Relaxed structures from a DFT study of the aqueous cleavage of the Si-O bond of Si(OSiH3)2(OH)-OSiH3 (a cluster model of SiO2) by HF with HCl; 3 further explicit waters, its parts already together

They can include metastable forms and fragments. Learned potentials proposed many of the starting structures.

The reactants' complex (1 Cl, 1 F, 18 H, 7 O and 4 Si atoms, singlet), relaxed in B3LYP-D4 in a continuum of water:
31
pbc="F F F"
O -1.19 0.347 0.262
Si 0.093 0.966 -0.543
O -0.32 2.274 -1.391
Si -0.222 3.899 -1.67
O 1.2 1.35 0.563
Si 2.544 0.984 1.45
O 0.669 -0.163 -1.577
Si 1.167 -0.232 -3.17
F 0.94 -2.318 2.024
Cl -2.689 -2.14 -0.67
O 0.367 -2.662 -0.259
O -2.942 -2.244 2.435
O -0.96 -0.705 2.653
H -1.741 -0.38 -0.142
H 0.856 4.481 -0.837
H 0.076 4.102 -3.106
H -1.521 4.52 -1.328
H 2.133 0.662 2.835
H 3.428 2.171 1.449
H 3.242 -0.171 0.841
H 0.018 0.057 -4.057
H 1.666 -1.605 -3.392
H 2.243 0.76 -3.39
H -1.805 -1.325 2.648
H 0.689 -2.481 1.001
H -0.62 -2.64 -0.357
H -2.998 -2.28 1.447
H -3.786 -1.864 2.731
H -0.173 -1.315 2.512
H -1.032 -0.178 1.794
H 0.667 -1.872 -0.757

The products' complex (1 Cl, 1 F, 18 H, 7 O and 4 Si atoms, singlet), relaxed in B3LYP-D4 in a continuum of water:
31
pbc="F F F"
O -1.992 -0.167 0.565
Si -1.721 1.121 -0.396
O -1.357 0.693 -1.895
Si -1.479 -0.195 -3.283
O -0.623 2.088 0.251
Si 0.615 3.175 0.3
O 1.421 -0.646 -0.327
Si 2.316 -0.207 -1.654
F -3.101 1.944 -0.423
Cl -0.838 -2.738 -0.505
O 1.492 0.351 2.182
O -0.775 -0.487 2.9
O -0.636 -3.029 2.62
H -1.708 -1.06 0.213
H -1.594 0.756 -4.413
H -0.262 -1.017 -3.442
H -2.681 -1.056 -3.222
H 0.285 4.322 -0.579
H 1.863 2.535 -0.168
H 0.766 3.634 1.697
H 1.627 0.831 -2.456
H 2.575 -1.392 -2.508
H 3.588 0.343 -1.132
H -0.647 -3.077 1.633
H 0.723 -1.345 -0.41
H 2.228 -0.052 2.669
H 1.544 -0.015 1.261
H -1.328 -0.264 2.094
H 0.219 -3.404 2.886
H 0.18 -0.127 2.672
H -0.701 -1.516 2.874

An intermediate (1 Cl, 1 F, 18 H, 7 O and 4 Si atoms, singlet), relaxed in B3LYP-D4 in a continuum of water:
31
pbc="F F F"
O -1.009 -0.127 -1.364
Si 0.16 0.872 -0.642
O 1.112 -0.573 -0.242
Si 2.527 -1.033 -0.981
O 0.013 1.243 0.969
Si -0.686 2.474 1.81
O 1.43 1.449 -1.544
Si 1.729 2.781 -2.465
F -0.804 2.252 -1.086
Cl -0.348 -4.443 0.161
O 0.385 -1.952 1.689
O -2.166 -1.338 2.212
O -2.153 -2.115 -0.306
H -1.629 -1.345 -0.769
H 3.653 -0.125 -0.663
H 2.839 -2.374 -0.425
H 2.368 -1.152 -2.449
H -2.158 2.487 1.624
H -0.391 2.233 3.243
H -0.127 3.79 1.418
H 0.8 2.859 -3.619
H 3.116 2.649 -2.969
H 1.622 4.023 -1.662
H -1.739 0.375 -1.76
H -2.484 -0.442 2.411
H 0.21 -2.854 1.268
H -0.508 -1.629 2.005
H -1.552 -2.932 -0.241
H -2.608 -1.923 2.85
H -2.3 -1.811 0.643
H 0.696 -1.319 0.881

An intermediate (1 Cl, 1 F, 18 H, 7 O and 4 Si atoms, singlet), relaxed in B3LYP-D4 in a continuum of water:
31
pbc="F F F"
O 0.291 1.183 0.817
Si -0.949 -0.207 0.568
O -0.275 -0.903 1.895
Si -0.435 -2.338 2.694
O -0.263 -0.551 -0.924
Si -0.94 -1.379 -2.212
O -2.111 0.954 0.63
Si -3.758 1.007 0.563
F -2.104 -1.464 0.38
Cl 0.358 3.383 -1.208
O 2.845 0.387 1.273
O 2.357 -0.275 -1.217
O 2.564 1.792 -2.609
H 0.317 1.921 0.131
H -1.782 -2.459 3.301
H -0.199 -3.479 1.776
H 0.59 -2.349 3.764
H -1.005 -2.831 -1.937
H -2.285 -0.843 -2.51
H -0.029 -1.132 -3.352
H -4.355 0.223 1.671
H -4.253 0.489 -0.734
H -4.147 2.43 0.704
H 1.223 0.938 1.054
H 1.361 -0.378 -1.114
H 3.53 1.046 1.478
H 2.96 -0.328 1.921
H 2.501 0.59 -1.809
H 2.692 -0.069 -0.291
H 3.417 2.245 -2.507
H 1.886 2.396 -2.198

An intermediate (1 Cl, 1 F, 18 H, 7 O and 4 Si atoms, singlet), relaxed in B3LYP-D4 in a continuum of water:
31
pbc="F F F"
O 0.581 0.759 0.793
Si -0.774 0.161 -0.056
O -1.213 0.896 -1.459
Si -2.201 2.129 -1.945
O -1.439 -1.25 0.446
Si -2.636 -1.716 1.485
O 0.434 -0.811 -1.067
Si 0.886 -0.484 -2.668
F -1.775 1.124 0.905
Cl 3.96 -2.127 1.335
O 1.339 -2.873 -0.03
O 2.949 0.492 0.163
O 0.497 2.387 2.75
H 0.489 1.418 1.577
H -2.05 2.241 -3.413
H -1.795 3.4 -1.301
H -3.611 1.824 -1.607
H -2.688 -3.195 1.443
H -3.942 -1.161 1.057
H -2.333 -1.269 2.865
H 2.009 -1.415 -2.916
H -0.23 -0.776 -3.589
H 1.337 0.915 -2.779
H 0.223 3.277 2.473
H 0.717 -3.2 0.641
H 2.186 -2.673 0.459
H 3.323 -0.347 0.556
H 3.47 1.216 0.545
H 1.612 0.622 0.516
H -0.148 2.127 3.427
H 0.825 -1.693 -0.606

An intermediate (1 Cl, 1 F, 18 H, 7 O and 4 Si atoms, singlet), relaxed in B3LYP-D4 in a continuum of water:
31
pbc="F F F"
O -0.398 -1.211 -1.142
Si -0.782 -0.063 0.007
O -2.216 0.73 -0.038
Si -3.715 0.656 0.652
O 0.412 0.444 0.993
Si 1.273 1.69 1.627
O -0.235 1.296 -1.305
Si -1.187 2.583 -1.857
F -1.316 -1.267 1.069
Cl 2.614 1.227 -1.927
O 0.525 -3.136 1.991
O 1.501 -2.871 -0.367
O 3.436 -1.245 -0.238
H -0.174 -0.878 -2.024
H -4.489 1.795 0.11
H -3.609 0.775 2.125
H -4.383 -0.619 0.299
H 0.768 1.959 2.997
H 2.697 1.3 1.701
H 1.118 2.917 0.811
H -2.353 2.056 -2.591
H -1.593 3.442 -0.728
H -0.297 3.331 -2.773
H 3.204 -0.451 -0.787
H 0.759 1.289 -1.554
H 0.142 -4.004 2.193
H -0.239 -2.539 1.851
H 0.76 -2.312 -0.758
H 1.188 -3.068 0.591
H 2.327 -2.237 -0.313
H 4.262 -1.59 -0.614
